Relaxed structures from a DFT study of an adlayer of OH on Ir(211)

They can include metastable forms and reference structures, such as a clean host or a free molecule. Learned potentials proposed many of the starting structures, and made any amorphous part.

A slab (H12Ir72O12), relaxed in rev-vdW-DF2 with the first 36 atoms held:
96
Lattice="10.5678 0 0 -2.1136 10.3543 0 0 0 25" pbc="T T F"
Ir 9.511 0.863 6
Ir 7.397 2.589 6
Ir 5.284 4.314 6
Ir 3.17 6.04 6
Ir 1.057 7.766 6
Ir -1.057 9.492 6
Ir 3.523 0 6.788
Ir 1.409 1.726 6.788
Ir -0.705 3.451 6.788
Ir 7.75 5.177 6.788
Ir 5.636 6.903 6.788
Ir 3.523 8.629 6.788
Ir 5.988 0.863 7.575
Ir 3.875 2.589 7.575
Ir 1.761 4.314 7.575
Ir -0.352 6.04 7.575
Ir 8.102 7.766 7.575
Ir 5.988 9.492 7.575
Ir 0 0 8.363
Ir 8.454 1.726 8.363
Ir 6.341 3.451 8.363
Ir 4.227 5.177 8.363
Ir 2.114 6.903 8.363
Ir 0 8.629 8.363
Ir 2.466 0.863 9.151
Ir 0.352 2.589 9.151
Ir 8.806 4.314 9.151
Ir 6.693 6.04 9.151
Ir 4.579 7.766 9.151
Ir 2.466 9.492 9.151
Ir 7.045 0 9.938
Ir 4.932 1.726 9.938
Ir 2.818 3.451 9.938
Ir 0.705 5.177 9.938
Ir -1.409 6.903 9.938
Ir 7.045 8.629 9.938
Ir 9.501 0.85 10.696
Ir 7.388 2.576 10.678
Ir 5.274 4.303 10.696
Ir 3.162 6.029 10.677
Ir 1.048 7.755 10.699
Ir -1.067 9.481 10.676
Ir 1.395 1.709 11.505
Ir 9.851 3.433 11.509
Ir 7.738 5.157 11.504
Ir 5.625 6.887 11.51
Ir 3.513 8.607 11.515
Ir 1.392 10.339 11.505
Ir 5.983 0.856 12.292
Ir 1.748 4.3 12.3
Ir 8.087 7.751 12.299
Ir 3.874 2.59 12.358
Ir -0.358 6.037 12.36
Ir 5.987 9.494 12.362
Ir 8.448 1.734 13.021
Ir 6.348 3.447 13.018
Ir 4.216 5.189 13.019
Ir 2.122 6.899 13.027
Ir -0.012 8.64 13.02
Ir -2.103 10.348 13.021
Ir 2.443 0.852 13.825
Ir 0.338 2.588 13.824
Ir 8.774 4.287 13.827
Ir 6.679 6.039 13.818
Ir 4.542 7.752 13.844
Ir 2.448 9.49 13.814
Ir 7.038 0.103 14.606
Ir 5.036 1.747 14.605
Ir 2.825 3.567 14.606
Ir 0.803 5.2 14.621
Ir -1.411 7.004 14.62
Ir 7.152 8.654 14.606
H 9.385 0.714 15.67
O -0.18 1.918 15.694
H 5.179 4.164 15.663
O 6.159 5.368 15.682
O 0.183 6.699 15.717
O 2.152 0.413 15.766
O 4.518 3.358 15.763
O 8.489 3.885 15.755
O 4.248 7.241 15.773
H 1.292 8.084 15.764
O 1.828 8.933 15.829
O 6.611 10.267 15.771
H 1.404 0.962 16.106
H 9.834 2.639 16.086
H 7.732 4.439 16.069
H 5.594 6.094 16.062
H 1.139 9.649 16.059
H 3.838 7.993 16.245
O 5.923 0.783 16.257
O 1.776 4.3 16.264
O 8.057 7.743 16.267
H 2.331 4.961 16.728
H 6.451 1.427 16.774
H 8.58 8.407 16.763

A slab (H12Ir72O12), relaxed in rev-vdW-DF2 with the first 36 atoms held:
96
Lattice="10.5678 0 0 -2.1136 10.3543 0 0 0 25" pbc="T T F"
Ir 9.511 0.863 6
Ir 7.397 2.589 6
Ir 5.284 4.314 6
Ir 3.17 6.04 6
Ir 1.057 7.766 6
Ir -1.057 9.492 6
Ir 3.523 0 6.788
Ir 1.409 1.726 6.788
Ir -0.705 3.451 6.788
Ir 7.75 5.177 6.788
Ir 5.636 6.903 6.788
Ir 3.523 8.629 6.788
Ir 5.988 0.863 7.575
Ir 3.875 2.589 7.575
Ir 1.761 4.314 7.575
Ir -0.352 6.04 7.575
Ir 8.102 7.766 7.575
Ir 5.988 9.492 7.575
Ir 0 0 8.363
Ir 8.454 1.726 8.363
Ir 6.341 3.451 8.363
Ir 4.227 5.177 8.363
Ir 2.114 6.903 8.363
Ir 0 8.629 8.363
Ir 2.466 0.863 9.151
Ir 0.352 2.589 9.151
Ir 8.806 4.314 9.151
Ir 6.693 6.04 9.151
Ir 4.579 7.766 9.151
Ir 2.466 9.492 9.151
Ir 7.045 0 9.938
Ir 4.932 1.726 9.938
Ir 2.818 3.451 9.938
Ir 0.705 5.177 9.938
Ir -1.409 6.903 9.938
Ir 7.045 8.629 9.938
Ir 9.502 0.853 10.676
Ir 7.386 2.577 10.697
Ir 5.275 4.304 10.676
Ir 3.159 6.028 10.697
Ir 1.048 7.756 10.676
Ir -1.068 9.48 10.697
Ir 1.393 1.708 11.511
Ir 9.849 3.431 11.507
Ir 7.734 5.159 11.511
Ir 5.622 6.883 11.507
Ir 3.507 8.611 11.511
Ir 1.395 10.334 11.507
Ir 3.857 2.572 12.296
Ir -0.37 6.023 12.296
Ir 5.971 9.475 12.296
Ir 5.981 0.861 12.361
Ir 1.754 4.312 12.361
Ir 8.095 7.763 12.361
Ir 10.552 0.008 13.019
Ir 8.459 1.716 13.018
Ir 6.325 3.459 13.018
Ir 4.232 5.168 13.018
Ir 2.098 6.911 13.018
Ir 0.004 8.619 13.018
Ir 2.442 0.857 13.818
Ir 0.322 2.571 13.833
Ir 8.783 4.309 13.818
Ir 6.663 6.023 13.833
Ir 4.556 7.76 13.819
Ir 2.436 9.475 13.833
Ir 7.149 0.026 14.61
Ir 4.93 1.836 14.611
Ir 2.921 3.478 14.61
Ir 0.703 5.288 14.611
Ir -1.306 6.929 14.61
Ir 7.044 8.739 14.611
O 1.908 0.192 15.685
H 7.277 2.444 15.668
O 8.249 3.643 15.685
H 3.05 5.896 15.669
O 4.021 7.094 15.685
H -1.178 9.346 15.67
O 6.616 1.636 15.766
O 0.033 2.168 15.761
O 2.389 5.087 15.767
O 6.373 5.618 15.761
O 8.729 8.537 15.768
O 2.146 9.071 15.761
H 1.353 0.916 16.074
H 9.846 2.723 16.077
H 7.697 4.367 16.076
H 5.619 6.174 16.077
H 3.467 7.819 16.075
H 1.391 9.627 16.076
O 3.828 2.537 16.257
O -0.399 5.989 16.257
O 5.942 9.441 16.258
H 4.356 3.184 16.772
H 0.128 6.635 16.773
H 6.468 10.087 16.773

A slab (H14Ir72O14), relaxed in rev-vdW-DF2 with the first 36 atoms held:
100
Lattice="10.5678 0 0 -2.1136 10.3543 0 0 0 25" pbc="T T F"
Ir 9.511 0.863 6
Ir 7.397 2.589 6
Ir 5.284 4.314 6
Ir 3.17 6.04 6
Ir 1.057 7.766 6
Ir -1.057 9.492 6
Ir 3.523 0 6.788
Ir 1.409 1.726 6.788
Ir -0.705 3.451 6.788
Ir 7.75 5.177 6.788
Ir 5.636 6.903 6.788
Ir 3.523 8.629 6.788
Ir 5.988 0.863 7.575
Ir 3.875 2.589 7.575
Ir 1.761 4.314 7.575
Ir -0.352 6.04 7.575
Ir 8.102 7.766 7.575
Ir 5.988 9.492 7.575
Ir 0 0 8.363
Ir 8.454 1.726 8.363
Ir 6.341 3.451 8.363
Ir 4.227 5.177 8.363
Ir 2.114 6.903 8.363
Ir 0 8.629 8.363
Ir 2.466 0.863 9.151
Ir 0.352 2.589 9.151
Ir 8.806 4.314 9.151
Ir 6.693 6.04 9.151
Ir 4.579 7.766 9.151
Ir 2.466 9.492 9.151
Ir 7.045 0 9.938
Ir 4.932 1.726 9.938
Ir 2.818 3.451 9.938
Ir 0.705 5.177 9.938
Ir -1.409 6.903 9.938
Ir 7.045 8.629 9.938
Ir 9.485 0.852 10.714
Ir 7.393 2.56 10.715
Ir 5.279 4.309 10.674
Ir 3.144 6.029 10.714
Ir 1.052 7.737 10.715
Ir -1.062 9.486 10.675
Ir 1.386 1.714 11.503
Ir 9.845 3.429 11.519
Ir 7.738 5.157 11.492
Ir 5.613 6.891 11.503
Ir 3.505 8.606 11.519
Ir 1.397 10.334 11.492
Ir 5.977 0.862 12.303
Ir 3.859 2.572 12.315
Ir 1.766 4.315 12.306
Ir -0.365 6.04 12.303
Ir 8.086 7.749 12.316
Ir 5.994 9.491 12.306
Ir 6.323 3.45 13.008
Ir 4.227 5.163 13.014
Ir -0.017 8.628 13.009
Ir 8.454 10.341 13.014
Ir 8.492 1.772 13.102
Ir 2.152 6.949 13.102
Ir 2.422 0.819 13.8
Ir 0.395 2.585 13.821
Ir 8.785 4.352 13.814
Ir 6.649 5.996 13.8
Ir 4.623 7.761 13.821
Ir 2.445 9.529 13.813
Ir 4.963 1.767 14.588
Ir 2.858 3.495 14.593
Ir -1.377 6.945 14.589
Ir 7.084 8.674 14.594
Ir 0.625 5.123 14.708
Ir 4.853 10.298 14.709
O 8.289 1.481 15.153
O 1.949 6.659 15.153
H 7.987 2.379 15.546
H 1.65 7.559 15.545
O 1.902 0.176 15.666
H 5.156 4.139 15.715
O 6.128 5.352 15.666
H -1.186 9.315 15.716
O 0.207 2.084 15.806
O 4.5 3.342 15.832
O 8.298 3.924 15.774
O 4.434 7.259 15.806
O 8.726 8.519 15.834
O 1.958 9.1 15.774
H 9.85 1.753 15.918
H 3.509 6.927 15.918
H 1.265 0.897 15.983
H 7.45 4.419 15.965
H 5.491 6.073 15.983
H 1.109 9.594 15.965
O 5.735 0.719 16.208
O 1.702 4.11 16.19
O -0.606 5.896 16.208
O 5.928 9.285 16.192
H 1.074 3.337 16.38
H 9.328 5.117 16.352
H 5.3 8.511 16.38
H 2.987 10.295 16.352

A slab (H14Ir72O14), relaxed in rev-vdW-DF2 with the first 36 atoms held:
100
Lattice="10.5678 0 0 -2.1136 10.3543 0 0 0 25" pbc="T T F"
Ir 9.511 0.863 6
Ir 7.397 2.589 6
Ir 5.284 4.314 6
Ir 3.17 6.04 6
Ir 1.057 7.766 6
Ir -1.057 9.492 6
Ir 3.523 0 6.788
Ir 1.409 1.726 6.788
Ir -0.705 3.451 6.788
Ir 7.75 5.177 6.788
Ir 5.636 6.903 6.788
Ir 3.523 8.629 6.788
Ir 5.988 0.863 7.575
Ir 3.875 2.589 7.575
Ir 1.761 4.314 7.575
Ir -0.352 6.04 7.575
Ir 8.102 7.766 7.575
Ir 5.988 9.492 7.575
Ir 0 0 8.363
Ir 8.454 1.726 8.363
Ir 6.341 3.451 8.363
Ir 4.227 5.177 8.363
Ir 2.114 6.903 8.363
Ir 0 8.629 8.363
Ir 2.466 0.863 9.151
Ir 0.352 2.589 9.151
Ir 8.806 4.314 9.151
Ir 6.693 6.04 9.151
Ir 4.579 7.766 9.151
Ir 2.466 9.492 9.151
Ir 7.045 0 9.938
Ir 4.932 1.726 9.938
Ir 2.818 3.451 9.938
Ir 0.705 5.177 9.938
Ir -1.409 6.903 9.938
Ir 7.045 8.629 9.938
Ir 9.509 0.858 10.672
Ir 7.367 2.582 10.707
Ir 5.255 4.29 10.735
Ir 3.152 6.018 10.736
Ir 1.044 7.74 10.739
Ir -1.057 9.456 10.708
Ir 1.395 1.705 11.498
Ir 9.845 3.424 11.502
Ir 7.744 5.144 11.475
Ir 5.618 6.9 11.474
Ir 3.5 8.621 11.505
Ir 1.391 10.335 11.518
Ir 5.977 0.864 12.294
Ir 1.752 4.289 12.338
Ir -0.333 6.008 12.3
Ir 8.125 7.779 12.269
Ir 5.984 9.511 12.268
Ir 3.854 2.597 12.363
Ir 8.433 1.709 12.998
Ir 8.446 10.337 13
Ir 6.366 3.509 13.086
Ir 4.277 5.245 13.069
Ir 2.166 6.948 13.076
Ir 0.044 8.668 13.097
Ir 2.424 0.857 13.819
Ir 0.288 2.52 13.816
Ir 8.786 4.291 13.809
Ir 6.741 6.113 13.751
Ir 4.644 7.785 13.82
Ir 2.524 9.517 13.83
Ir 7.117 8.629 14.53
Ir 7.114 0.086 14.576
Ir 9.02 6.858 14.615
Ir 4.917 1.625 14.675
Ir 2.644 3.342 14.704
Ir 0.566 5.013 14.68
O 4.054 4.863 15.117
O 1.819 6.581 15.087
O -0.143 8.278 15.123
O 6.042 3.323 15.161
H 5.344 4.024 15.388
H 1.249 7.343 15.42
H 3.881 5.752 15.59
H -0.283 9.203 15.586
O -0.232 1.937 15.744
O 1.963 0.337 15.783
H 9.385 0.535 15.816
O 8.51 3.751 15.793
O 4.271 7.304 15.811
O 2.338 9.096 15.814
H 9.541 2.543 15.936
H 7.546 3.525 15.868
O 6.632 10.099 15.873
H 1.095 0.769 15.979
H 2.99 8.357 15.998
O 5.99 0.674 16.195
O 3.672 2.289 16.188
O -0.702 5.856 16.179
O 1.48 4.014 16.29
H 9.238 5.069 16.342
H 5.085 7.445 16.33
H 3.223 10.227 16.325
H 3.073 1.492 16.359
H 0.874 3.237 16.459

A slab (H14Ir72O14), relaxed in rev-vdW-DF2 with the first 36 atoms held:
100
Lattice="10.5678 0 0 -2.1136 10.3543 0 0 0 25" pbc="T T F"
Ir 9.511 0.863 6
Ir 7.397 2.589 6
Ir 5.284 4.314 6
Ir 3.17 6.04 6
Ir 1.057 7.766 6
Ir -1.057 9.492 6
Ir 3.523 0 6.788
Ir 1.409 1.726 6.788
Ir -0.705 3.451 6.788
Ir 7.75 5.177 6.788
Ir 5.636 6.903 6.788
Ir 3.523 8.629 6.788
Ir 5.988 0.863 7.575
Ir 3.875 2.589 7.575
Ir 1.761 4.314 7.575
Ir -0.352 6.04 7.575
Ir 8.102 7.766 7.575
Ir 5.988 9.492 7.575
Ir 0 0 8.363
Ir 8.454 1.726 8.363
Ir 6.341 3.451 8.363
Ir 4.227 5.177 8.363
Ir 2.114 6.903 8.363
Ir 0 8.629 8.363
Ir 2.466 0.863 9.151
Ir 0.352 2.589 9.151
Ir 8.806 4.314 9.151
Ir 6.693 6.04 9.151
Ir 4.579 7.766 9.151
Ir 2.466 9.492 9.151
Ir 7.045 0 9.938
Ir 4.932 1.726 9.938
Ir 2.818 3.451 9.938
Ir 0.705 5.177 9.938
Ir -1.409 6.903 9.938
Ir 7.045 8.629 9.938
Ir 9.502 0.833 10.727
Ir 7.391 2.575 10.674
Ir 5.277 4.308 10.681
Ir 3.146 6.032 10.709
Ir 1.048 7.742 10.725
Ir -1.075 9.48 10.708
Ir 1.392 1.716 11.512
Ir 9.837 3.433 11.503
Ir 7.739 5.16 11.498
Ir 5.623 6.893 11.497
Ir 3.511 8.609 11.518
Ir 1.384 10.336 11.505
Ir 5.988 0.854 12.288
Ir 3.877 2.607 12.313
Ir 1.757 4.312 12.294
Ir 8.095 7.745 12.314
Ir -0.366 6.047 12.36
Ir 5.997 9.508 12.366
Ir 8.426 1.735 13.043
Ir 6.339 3.432 12.993
Ir 4.228 5.181 13.015
Ir 0.053 0.046 13.084
Ir 2.146 6.952 13.101
Ir -0.008 8.63 13.055
Ir 2.493 0.878 13.81
Ir 0.33 2.616 13.806
Ir 8.768 4.279 13.816
Ir 6.654 5.988 13.8
Ir 4.614 7.738 13.814
Ir 2.454 9.523 13.801
Ir 6.981 0.09 14.626
Ir 5.031 1.788 14.572
Ir 2.822 3.529 14.579
Ir 9.122 6.931 14.618
Ir 0.69 5.071 14.689
Ir 7.037 8.52 14.658
O 8.295 10.092 15.136
O 1.964 6.648 15.155
H 10.091 0.654 15.519
H 1.63 7.529 15.543
O -0.197 2.128 15.749
H 5.138 4.147 15.681
O 6.12 5.298 15.655
H 1.374 0.093 15.833
O 2.277 0.493 15.773
O 4.47 3.342 15.78
O 8.453 3.962 15.818
O 4.438 7.322 15.813
O 2.023 9.115 15.753
H 3.516 6.992 15.939
H 1.204 9.698 15.929
H 9.53 2.626 15.951
H 7.536 4.278 16.031
H 5.547 6.042 16.011
O -0.492 5.911 16.137
O 5.871 9.425 16.113
O 5.81 0.783 16.211
O 1.661 3.999 16.228
H 9.4 5.152 16.31
O 8.003 7.603 16.263
H 5.223 8.678 16.346
H 1.056 3.205 16.365
H 3.077 10.35 16.357
H 8.492 8.313 16.735

A slab (H14Ir72O14), relaxed in rev-vdW-DF2 with the first 36 atoms held:
100
Lattice="10.5678 0 0 -2.1136 10.3543 0 0 0 25" pbc="T T F"
Ir 9.511 0.863 6
Ir 7.397 2.589 6
Ir 5.284 4.314 6
Ir 3.17 6.04 6
Ir 1.057 7.766 6
Ir -1.057 9.492 6
Ir 3.523 0 6.788
Ir 1.409 1.726 6.788
Ir -0.705 3.451 6.788
Ir 7.75 5.177 6.788
Ir 5.636 6.903 6.788
Ir 3.523 8.629 6.788
Ir 5.988 0.863 7.575
Ir 3.875 2.589 7.575
Ir 1.761 4.314 7.575
Ir -0.352 6.04 7.575
Ir 8.102 7.766 7.575
Ir 5.988 9.492 7.575
Ir 0 0 8.363
Ir 8.454 1.726 8.363
Ir 6.341 3.451 8.363
Ir 4.227 5.177 8.363
Ir 2.114 6.903 8.363
Ir 0 8.629 8.363
Ir 2.466 0.863 9.151
Ir 0.352 2.589 9.151
Ir 8.806 4.314 9.151
Ir 6.693 6.04 9.151
Ir 4.579 7.766 9.151
Ir 2.466 9.492 9.151
Ir 7.045 0 9.938
Ir 4.932 1.726 9.938
Ir 2.818 3.451 9.938
Ir 0.705 5.177 9.938
Ir -1.409 6.903 9.938
Ir 7.045 8.629 9.938
Ir 9.506 0.854 10.673
Ir 7.372 2.579 10.713
Ir 5.278 4.288 10.721
Ir 3.164 6.033 10.68
Ir 1.035 7.751 10.716
Ir -1.058 9.463 10.715
Ir 1.398 1.706 11.49
Ir 9.845 3.439 11.501
Ir 7.732 5.155 11.515
Ir 5.615 6.888 11.506
Ir 3.505 8.61 11.511
Ir 1.396 10.328 11.514
Ir 5.99 0.859 12.301
Ir 3.861 2.591 12.305
Ir 1.745 4.298 12.319
Ir -0.346 6.04 12.315
Ir 8.092 7.764 12.297
Ir 5.988 9.492 12.308
Ir 10.554 0.001 13.009
Ir 8.458 1.714 13.012
Ir 4.198 5.181 13.027
Ir 2.124 6.881 13.034
Ir 6.378 3.497 13.102
Ir 0.044 8.674 13.095
Ir 2.446 0.886 13.806
Ir 0.311 2.542 13.805
Ir 8.842 4.302 13.815
Ir 6.665 6.072 13.804
Ir 4.548 7.742 13.82
Ir 2.497 9.497 13.816
Ir 7.086 0.07 14.582
Ir 2.839 3.47 14.595
Ir 0.729 5.2 14.6
Ir 7.092 8.669 14.579
Ir 4.865 1.665 14.707
Ir 9.055 6.847 14.702
O -0.137 8.307 15.093
O 6.171 3.205 15.152
H 5.881 4.124 15.538
H -0.312 9.196 15.574
H 9.384 0.674 15.723
O -0.201 1.896 15.676
O 1.979 0.427 15.763
O 8.644 3.786 15.8
O 6.149 5.612 15.752
O 4.231 7.346 15.822
O 2.235 9.091 15.776
O 6.611 10.236 15.833
H 7.716 3.453 15.898
O 2.373 5.05 15.893
H 5.284 6.108 15.909
H 2.675 8.217 15.942
H 1.114 0.886 15.953
H 9.705 2.602 15.975
O 5.916 0.622 16.177
O 3.587 2.409 16.206
O -0.435 5.797 16.187
O 7.818 7.601 16.216
H 2.97 1.602 16.319
H 7.191 6.816 16.339
H 4.723 8.028 16.322
H 3.144 10.161 16.274
H 9.485 5.031 16.352
H 2.091 4.707 16.767

A slab (H16Ir72O16), relaxed in rev-vdW-DF2 with the first 36 atoms held:
104
Lattice="10.5678 0 0 -2.1136 10.3543 0 0 0 25" pbc="T T F"
Ir 9.511 0.863 6
Ir 7.397 2.589 6
Ir 5.284 4.314 6
Ir 3.17 6.04 6
Ir 1.057 7.766 6
Ir -1.057 9.492 6
Ir 3.523 0 6.788
Ir 1.409 1.726 6.788
Ir -0.705 3.451 6.788
Ir 7.75 5.177 6.788
Ir 5.636 6.903 6.788
Ir 3.523 8.629 6.788
Ir 5.988 0.863 7.575
Ir 3.875 2.589 7.575
Ir 1.761 4.314 7.575
Ir -0.352 6.04 7.575
Ir 8.102 7.766 7.575
Ir 5.988 9.492 7.575
Ir 0 0 8.363
Ir 8.454 1.726 8.363
Ir 6.341 3.451 8.363
Ir 4.227 5.177 8.363
Ir 2.114 6.903 8.363
Ir 0 8.629 8.363
Ir 2.466 0.863 9.151
Ir 0.352 2.589 9.151
Ir 8.806 4.314 9.151
Ir 6.693 6.04 9.151
Ir 4.579 7.766 9.151
Ir 2.466 9.492 9.151
Ir 7.045 0 9.938
Ir 4.932 1.726 9.938
Ir 2.818 3.451 9.938
Ir 0.705 5.177 9.938
Ir -1.409 6.903 9.938
Ir 7.045 8.629 9.938
Ir 9.507 0.859 10.671
Ir 7.367 2.585 10.704
Ir 5.258 4.29 10.735
Ir 3.155 6.016 10.73
Ir 1.043 7.733 10.736
Ir -1.05 9.46 10.704
Ir 1.393 1.705 11.494
Ir 9.845 3.436 11.499
Ir 7.739 5.158 11.508
Ir 5.633 6.887 11.502
Ir 3.513 8.619 11.498
Ir 1.397 10.334 11.514
Ir 5.978 0.869 12.29
Ir 1.745 4.294 12.336
Ir 8.105 7.766 12.282
Ir 5.992 9.505 12.298
Ir 3.85 2.598 12.358
Ir -0.339 6.027 12.357
Ir 8.432 1.715 12.992
Ir 8.444 10.336 12.985
Ir 6.364 3.504 13.077
Ir 4.264 5.237 13.056
Ir 2.168 6.951 13.059
Ir 0.048 8.67 13.073
Ir 2.42 0.849 13.81
Ir 0.285 2.514 13.806
Ir 8.796 4.278 13.811
Ir 6.73 6.095 13.825
Ir 4.634 7.792 13.811
Ir 2.531 9.508 13.825
Ir 7.093 0.106 14.578
Ir 7.131 8.72 14.571
Ir 4.882 1.596 14.67
Ir 2.633 3.317 14.688
Ir 0.6 4.983 14.672
Ir 9.057 6.901 14.658
O 6.019 3.251 15.134
O 3.998 4.832 15.074
O 1.841 6.561 15.063
O -0.066 8.29 15.095
H 5.383 3.987 15.405
H 1.28 7.325 15.409
H 3.762 5.713 15.526
H -0.234 9.204 15.58
H 9.377 0.693 15.748
O -0.232 1.964 15.749
O 1.963 0.325 15.778
H 7.575 3.31 15.81
O 8.459 3.764 15.807
O 4.253 7.298 15.755
O 2.355 9.08 15.815
O 6.606 10.261 15.826
O 6.443 5.784 15.861
H 1.089 0.738 15.983
H 9.571 2.598 15.954
H 3.014 8.351 16.009
H 7.091 5.093 16.128
O 5.966 0.665 16.195
O 3.66 2.28 16.189
O -0.561 5.844 16.183
H 5.084 7.028 16.203
O 7.939 7.79 16.212
O 1.496 3.993 16.294
H 3.208 10.201 16.319
H 3.061 1.486 16.366
H 9.374 5.112 16.425
H 7.29 7.016 16.372
H 0.892 3.217 16.466

A slab (H16Ir72O16), relaxed in rev-vdW-DF2 with the first 36 atoms held:
104
Lattice="10.5678 0 0 -2.1136 10.3543 0 0 0 25" pbc="T T F"
Ir 9.511 0.863 6
Ir 7.397 2.589 6
Ir 5.284 4.314 6
Ir 3.17 6.04 6
Ir 1.057 7.766 6
Ir -1.057 9.492 6
Ir 3.523 0 6.788
Ir 1.409 1.726 6.788
Ir -0.705 3.451 6.788
Ir 7.75 5.177 6.788
Ir 5.636 6.903 6.788
Ir 3.523 8.629 6.788
Ir 5.988 0.863 7.575
Ir 3.875 2.589 7.575
Ir 1.761 4.314 7.575
Ir -0.352 6.04 7.575
Ir 8.102 7.766 7.575
Ir 5.988 9.492 7.575
Ir 0 0 8.363
Ir 8.454 1.726 8.363
Ir 6.341 3.451 8.363
Ir 4.227 5.177 8.363
Ir 2.114 6.903 8.363
Ir 0 8.629 8.363
Ir 2.466 0.863 9.151
Ir 0.352 2.589 9.151
Ir 8.806 4.314 9.151
Ir 6.693 6.04 9.151
Ir 4.579 7.766 9.151
Ir 2.466 9.492 9.151
Ir 7.045 0 9.938
Ir 4.932 1.726 9.938
Ir 2.818 3.451 9.938
Ir 0.705 5.177 9.938
Ir -1.409 6.903 9.938
Ir 7.045 8.629 9.938
Ir 9.505 0.858 10.678
Ir 7.369 2.584 10.707
Ir 5.261 4.29 10.737
Ir 3.156 6.016 10.729
Ir 1.044 7.734 10.737
Ir -1.049 9.461 10.705
Ir 1.391 1.707 11.5
Ir 9.848 3.432 11.504
Ir 7.744 5.151 11.506
Ir 5.636 6.886 11.5
Ir 3.517 8.615 11.5
Ir 1.397 10.332 11.511
Ir 5.977 0.869 12.285
Ir 1.751 4.296 12.327
Ir 8.102 7.767 12.274
Ir 5.992 9.507 12.3
Ir 3.853 2.6 12.358
Ir -0.338 6.024 12.358
Ir 8.431 1.716 13.007
Ir 8.439 10.333 12.992
Ir 6.369 3.511 13.087
Ir 4.262 5.243 13.059
Ir 2.173 6.949 13.062
Ir 0.051 8.669 13.077
Ir 2.423 0.846 13.804
Ir 0.277 2.506 13.814
Ir 8.8 4.289 13.82
Ir 6.736 6.083 13.815
Ir 4.646 7.807 13.815
Ir 2.524 9.504 13.82
Ir 7.063 0.112 14.569
Ir 7.141 8.691 14.563
Ir 4.872 1.601 14.666
Ir 2.627 3.309 14.681
Ir 0.622 4.992 14.665
Ir 9.071 6.916 14.652
O 6.009 3.237 15.108
O 3.956 4.849 15.088
O 1.882 6.56 15.082
O -0.06 8.302 15.101
H 5.385 3.962 15.404
H 1.329 7.321 15.442
H 3.554 5.659 15.509
H -0.237 9.219 15.577
O 1.977 0.339 15.769
H 9.759 1.243 15.823
O -0.15 1.987 15.786
O 8.473 3.946 15.821
O 6.454 5.73 15.84
O 4.375 7.412 15.778
O 2.353 9.066 15.822
H 1.121 0.824 15.946
O 6.598 10.271 15.877
H 8.961 3.114 16.04
H 3.017 8.348 16.018
H 7.007 4.94 16.079
O -0.539 5.866 16.142
H 5.09 6.809 16.102
O 5.957 0.636 16.197
O 3.657 2.281 16.188
O 7.889 7.749 16.217
O 1.496 4.006 16.293
H 9.372 5.082 16.302
H 7.272 6.927 16.337
H 3.178 10.175 16.3
H 3.061 1.48 16.357
H 0.87 3.258 16.495
H 6.297 9.905 16.735

A slab (H16Ir72O16), relaxed in rev-vdW-DF2 with the first 36 atoms held:
104
Lattice="10.5678 0 0 -2.1136 10.3543 0 0 0 25" pbc="T T F"
Ir 9.511 0.863 6
Ir 7.397 2.589 6
Ir 5.284 4.314 6
Ir 3.17 6.04 6
Ir 1.057 7.766 6
Ir -1.057 9.492 6
Ir 3.523 0 6.788
Ir 1.409 1.726 6.788
Ir -0.705 3.451 6.788
Ir 7.75 5.177 6.788
Ir 5.636 6.903 6.788
Ir 3.523 8.629 6.788
Ir 5.988 0.863 7.575
Ir 3.875 2.589 7.575
Ir 1.761 4.314 7.575
Ir -0.352 6.04 7.575
Ir 8.102 7.766 7.575
Ir 5.988 9.492 7.575
Ir 0 0 8.363
Ir 8.454 1.726 8.363
Ir 6.341 3.451 8.363
Ir 4.227 5.177 8.363
Ir 2.114 6.903 8.363
Ir 0 8.629 8.363
Ir 2.466 0.863 9.151
Ir 0.352 2.589 9.151
Ir 8.806 4.314 9.151
Ir 6.693 6.04 9.151
Ir 4.579 7.766 9.151
Ir 2.466 9.492 9.151
Ir 7.045 0 9.938
Ir 4.932 1.726 9.938
Ir 2.818 3.451 9.938
Ir 0.705 5.177 9.938
Ir -1.409 6.903 9.938
Ir 7.045 8.629 9.938
Ir 9.493 0.839 10.739
Ir 7.374 2.566 10.727
Ir 5.262 4.294 10.737
Ir 3.154 6.023 10.725
Ir 1.038 7.739 10.731
Ir -1.069 9.469 10.726
Ir 1.404 1.705 11.504
Ir 9.855 3.423 11.468
Ir 7.721 5.162 11.462
Ir 5.61 6.897 11.499
Ir 3.508 8.617 11.507
Ir 1.393 10.34 11.506
Ir 5.983 0.858 12.305
Ir 3.869 2.59 12.325
Ir 1.762 4.301 12.28
Ir -0.342 6.056 12.296
Ir 8.087 7.771 12.275
Ir 5.988 9.495 12.331
Ir 0.042 0.042 13.045
Ir 8.487 1.775 13.065
Ir 6.373 3.503 13.066
Ir 4.251 5.231 13.055
Ir 2.147 6.955 13.066
Ir 0.047 8.674 13.067
Ir 8.83 4.351 13.738
Ir 2.498 0.885 13.842
Ir 0.34 2.596 13.814
Ir 6.71 6.045 13.797
Ir 4.601 7.798 13.837
Ir 2.487 9.521 13.832
Ir 0.555 5.073 14.594
Ir 9.082 6.752 14.582
Ir 6.999 8.493 14.646
Ir 4.909 1.68 14.653
Ir 2.677 3.378 14.655
Ir 4.873 10.32 14.658
O 8.139 1.636 15.128
O 6.225 3.178 15.067
O 3.901 4.941 15.079
O 1.855 6.58 15.108
O -0.21 8.263 15.102
O 8.35 9.959 15.067
H 7.395 2.36 15.296
H 3.345 5.701 15.412
H 1.483 7.413 15.516
H -0.727 9.027 15.484
H 10.201 0.442 15.553
O 0.003 2.061 15.829
H 6.133 4.516 15.782
O 2.176 9.071 15.85
O 2.258 0.468 15.874
H 9.592 2.134 15.945
O 6.288 5.532 15.902
O 4.35 7.395 15.877
H 1.399 0.863 16.143
H 5.403 5.958 16.076
H 3.47 7.756 16.132
H 1.313 9.492 16.09
O 5.842 0.678 16.234
O 3.773 2.489 16.19
O 1.433 4.145 16.214
O 8.053 7.452 16.233
O 5.92 9.368 16.188
H 3.193 1.68 16.397
H 0.832 3.348 16.384
H 5.293 8.591 16.395
H 3.109 10.232 16.377
H 7.458 6.703 16.493
